Relaxed structures: Fm-3m ZrC(100) on P-4m2 Ga2AsP(100) [zincblende (110)]

6 cells of ZrC(100) on 3 of Ga2AsP(100), with [011] along [011]; the film is strained by +2.2% and −3.8% in the plane and +0.4% along its normal. The learned potential PET-MAD placed the film on the substrate, for up to three pairs of terminations. DFT then relaxed up to 6 Å on each side of the interface, with the rest of the substrate held and the rest of the film rigid, and the same atoms of each slab alone.

The interface (18 As, 30 C, 36 Ga, 18 P and 30 Zr atoms), relaxed in r2SCAN+rVV10:
132
Lattice="3.9122 5.5611 0 -7.8245 5.5611 0 0 0 48" pbc="T T F"
As 0 0.17 7.385
As -3.912 5.731 7.385
As 0 5.731 7.385
Ga -5.869 4.547 8.12
Ga -1.956 4.547 8.12
Ga 1.956 4.547 8.12
Ga 0.007 1.435 9.506
Ga -3.906 6.996 9.506
Ga 0.007 6.996 9.506
P -1.951 2.784 9.653
P -5.863 8.345 9.653
P -1.951 8.345 9.653
As 0.004 0.038 11.546
As -3.908 5.599 11.546
As 0.004 5.599 11.546
Ga -1.952 4.15 11.604
Ga 1.96 4.15 11.604
Ga -1.952 9.711 11.604
Ga 0 1.439 13.531
P -1.956 2.781 13.531
P 1.956 2.781 13.531
Ga -3.912 7 13.531
Ga 0 7 13.531
P -1.956 8.342 13.531
As 0 0 15.487
Ga -1.956 4.122 15.487
Ga 1.956 4.122 15.487
As -3.912 5.561 15.487
As 0 5.561 15.487
Ga -1.956 9.683 15.487
Ga 0 1.439 17.444
P -1.956 2.781 17.444
P 1.956 2.781 17.444
Ga -3.912 7 17.444
Ga 0 7 17.444
P -1.956 8.342 17.444
As 0 0 19.4
Ga -1.956 4.122 19.4
Ga 1.956 4.122 19.4
As -3.912 5.561 19.4
As 0 5.561 19.4
Ga -1.956 9.683 19.4
Ga 0 1.439 21.356
P -1.956 2.781 21.356
P 1.956 2.781 21.356
Ga -3.912 7 21.356
Ga 0 7 21.356
P -1.956 8.342 21.356
As 0 0 23.312
Ga -1.956 4.122 23.312
Ga 1.956 4.122 23.312
As -3.912 5.561 23.312
As 0 5.561 23.312
Ga -1.956 9.683 23.312
P -5.852 8.345 25.196
Ga 0.046 1.427 25.285
P -1.915 2.767 25.283
Ga -3.942 6.966 25.269
Ga 0.002 7.025 25.276
P -2 8.297 25.29
Ga 2.069 4.208 27.043
As -3.975 5.339 27.1
Ga -1.885 4.151 27.208
As 0.07 5.595 27.242
As 0.044 0.087 27.311
Ga -2.089 9.543 27.311
P -5.694 8.396 28.844
Ga -4.219 6.483 29.132
Ga 0.203 1.724 29.2
P -1.913 3.036 29.32
Ga 0.09 6.929 29.261
P -2.161 8.089 29.328
C -1.826 3.804 30.986
C -4.433 5.688 31.019
C -2.489 8.452 31.105
C 0.119 6.529 31.222
C 0.723 1.868 31.276
Zr -4.11 3.375 31.278
Zr 0.518 4.247 31.282
Zr -6.756 5.197 31.341
Zr -2.151 6.092 31.314
Zr -1.518 1.368 31.403
C 2.745 4.751 31.369
Zr -4.793 8.032 31.378
C -4.11 3.338 33.495
C 0.428 4.244 33.513
C -6.709 5.175 33.542
C -2.168 6.098 33.514
C -1.522 1.477 33.6
Zr 0.762 1.932 33.629
Zr -1.83 3.777 33.628
Zr -4.444 5.652 33.627
Zr 0.114 6.562 33.608
C -4.763 7.956 33.579
Zr -2.474 8.425 33.618
Zr 2.73 4.703 33.653
Zr -1.511 1.469 35.946
C 0.771 1.932 35.946
Zr -4.119 3.322 35.946
C -1.837 3.786 35.946
Zr 0.445 4.249 35.946
C 2.728 4.713 35.946
Zr -6.727 5.176 35.946
C -4.445 5.64 35.946
Zr -2.163 6.103 35.946
C 0.119 6.566 35.946
Zr -4.771 7.957 35.946
C -2.489 8.42 35.946
C -1.514 1.468 38.31
Zr 0.77 1.934 38.272
C -4.122 3.322 38.31
Zr -1.838 3.788 38.272
C 0.442 4.249 38.31
Zr 2.726 4.715 38.272
C -6.73 5.176 38.31
Zr -4.447 5.641 38.272
C -2.166 6.103 38.31
Zr 0.118 6.568 38.272
C -4.774 7.956 38.31
Zr -2.491 8.422 38.272
Zr -1.514 1.468 40.574
C 0.771 1.931 40.65
Zr -4.122 3.322 40.574
C -1.837 3.785 40.65
Zr 0.443 4.249 40.574
C 2.727 4.712 40.65
Zr -6.73 5.176 40.574
C -4.445 5.638 40.65
Zr -2.166 6.103 40.574
C 0.119 6.565 40.65
Zr -4.774 7.956 40.574
C -2.489 8.419 40.65

The strained slab of Fm-3m ZrC(100) alone (30 C and 30 Zr atoms), relaxed in r2SCAN+rVV10:
60
Lattice="3.9122 5.5611 0 -7.8245 5.5611 0 0 0 23.04" pbc="T T F"
C 0.79 1.904 6.831
C -1.818 3.758 6.831
C 2.746 4.685 6.831
C -4.426 5.611 6.831
C 0.138 6.538 6.831
C -2.47 8.392 6.831
Zr -1.493 1.44 6.881
Zr -4.101 3.294 6.881
Zr 0.463 4.221 6.881
Zr -6.709 5.148 6.881
Zr -2.145 6.074 6.881
Zr -4.753 7.928 6.881
C -1.492 1.44 9.146
C -4.101 3.294 9.146
C 0.464 4.221 9.146
C -6.709 5.148 9.146
C -2.144 6.075 9.146
C -4.753 7.928 9.146
Zr 0.79 1.904 9.17
Zr -1.818 3.758 9.17
Zr 2.746 4.684 9.17
Zr -4.427 5.611 9.17
Zr 0.138 6.538 9.17
Zr -2.471 8.392 9.17
Zr -1.493 1.441 11.52
C 0.789 1.904 11.52
Zr -4.101 3.294 11.52
C -1.819 3.758 11.52
Zr 0.463 4.221 11.52
C 2.746 4.685 11.52
Zr -6.709 5.148 11.52
C -4.427 5.611 11.52
Zr -2.145 6.075 11.52
C 0.137 6.538 11.52
Zr -4.753 7.929 11.52
C -2.471 8.392 11.52
Zr 0.788 1.906 13.846
Zr -1.82 3.759 13.846
Zr 2.744 4.686 13.846
Zr -4.428 5.613 13.846
Zr 0.136 6.54 13.846
Zr -2.472 8.394 13.846
C -1.496 1.44 13.884
C -4.104 3.294 13.884
C 0.46 4.221 13.884
C -6.712 5.147 13.884
C -2.148 6.074 13.884
C -4.756 7.928 13.884
Zr -1.496 1.44 16.148
Zr -4.104 3.294 16.148
Zr 0.461 4.221 16.148
Zr -6.712 5.148 16.148
Zr -2.148 6.074 16.148
Zr -4.756 7.928 16.148
C 0.789 1.903 16.224
C -1.819 3.757 16.224
C 2.745 4.683 16.224
C -4.427 5.61 16.224
C 0.137 6.537 16.224
C -2.471 8.391 16.224

The interface (18 As, 30 C, 36 Ga, 18 P and 30 Zr atoms), relaxed in r2SCAN+rVV10:
132
Lattice="3.9122 5.5611 0 -7.8245 5.5611 0 0 0 48" pbc="T T F"
P -1.956 2.947 7.41
P 1.956 2.947 7.41
P -1.956 8.508 7.41
Ga -0.001 1.808 7.951
Ga -3.914 7.369 7.951
Ga -0.001 7.369 7.951
Ga -1.951 4.116 9.478
Ga 1.961 4.116 9.478
As -3.907 5.553 9.521
As 0.005 5.552 9.521
Ga -1.951 9.678 9.478
As -3.907 11.114 9.521
Ga 0.002 1.443 11.492
P -1.955 2.796 11.479
P 1.958 2.796 11.479
Ga -3.91 7.005 11.492
Ga 0.002 7.005 11.492
P -1.955 8.357 11.479
As 0 0 13.439
Ga -1.956 4.122 13.439
Ga 1.956 4.122 13.439
As -3.912 5.561 13.439
As 0 5.561 13.439
Ga -1.956 9.683 13.439
Ga 0 1.439 15.395
P -1.956 2.781 15.395
P 1.956 2.781 15.395
Ga -3.912 7 15.395
Ga 0 7 15.395
P -1.956 8.342 15.395
As 0 0 17.352
Ga -1.956 4.122 17.352
Ga 1.956 4.122 17.352
As -3.912 5.561 17.352
As 0 5.561 17.352
Ga -1.956 9.683 17.352
Ga 0 1.439 19.308
P -1.956 2.781 19.308
P 1.956 2.781 19.308
Ga -3.912 7 19.308
Ga 0 7 19.308
P -1.956 8.342 19.308
As 0 0 21.264
Ga -1.956 4.122 21.264
Ga 1.956 4.122 21.264
As -3.912 5.561 21.264
As 0 5.561 21.264
Ga -1.956 9.683 21.264
Ga 0 1.439 23.22
P -1.956 2.781 23.22
P 1.956 2.781 23.22
Ga -3.912 7 23.22
Ga 0 7 23.22
P -1.956 8.342 23.22
As 0.003 5.564 25.122
Ga -1.927 4.124 25.16
Ga 1.92 4.097 25.171
As 3.871 5.522 25.203
As -3.881 5.567 25.207
Ga -1.952 9.719 25.171
Ga 0.082 7.074 26.988
P -5.931 8.175 27.041
P -1.94 2.843 27.126
Ga -3.846 7.073 27.122
P -1.886 8.392 27.132
Ga -0.116 1.347 27.198
As 0.083 5.663 28.862
Ga 1.62 3.612 29.084
Ga -1.761 4.255 29.092
As 3.699 5.288 29.198
As -3.86 5.776 29.221
Ga -1.86 9.567 29.175
C 1.501 2.768 30.941
C -3.719 6.438 31.116
C -1.788 9.175 31.138
C 3.438 5.54 31.185
Zr -6.012 6.005 31.248
Zr -1.385 6.874 31.244
Zr -0.831 2.282 31.306
C -1.169 4.523 31.261
C 0.864 7.389 31.345
Zr -4.053 8.738 31.296
Zr -3.41 4.027 31.371
Zr 1.149 5.111 31.38
C -0.779 2.259 33.523
C -6.01 5.977 33.487
C -1.462 6.888 33.504
C -4.063 8.742 33.484
Zr 1.48 2.733 33.618
C -3.417 4.116 33.571
Zr -1.131 4.575 33.609
C 1.165 5.037 33.567
Zr 3.458 5.513 33.598
Zr -3.727 6.42 33.582
Zr 0.829 7.356 33.63
Zr -1.78 9.2 33.59
Zr -0.798 2.259 35.926
C 1.484 2.722 35.926
Zr -3.406 4.113 35.926
C -1.124 4.576 35.926
Zr 1.158 5.039 35.926
C 3.44 5.503 35.926
Zr -6.015 5.966 35.926
C -3.733 6.43 35.926
Zr -1.45 6.893 35.926
C 0.832 7.357 35.926
Zr -4.059 8.747 35.926
C -1.776 9.21 35.926
C -0.802 2.258 38.289
Zr 1.482 2.724 38.252
C -3.41 4.112 38.289
Zr -1.126 4.578 38.252
C 1.154 5.039 38.289
Zr 3.438 5.505 38.252
C -6.018 5.966 38.289
Zr -3.734 6.431 38.252
C -1.454 6.893 38.289
Zr 0.83 7.358 38.252
C -4.062 8.746 38.289
Zr -1.778 9.212 38.252
Zr -0.801 2.258 40.553
C 1.483 2.721 40.63
Zr -3.409 4.112 40.553
C -1.125 4.575 40.63
Zr 1.155 5.039 40.553
C 3.439 5.502 40.63
Zr -6.018 5.966 40.553
C -3.733 6.428 40.63
Zr -1.453 6.893 40.553
C 0.831 7.355 40.63
Zr -4.061 8.746 40.553
C -1.777 9.209 40.63
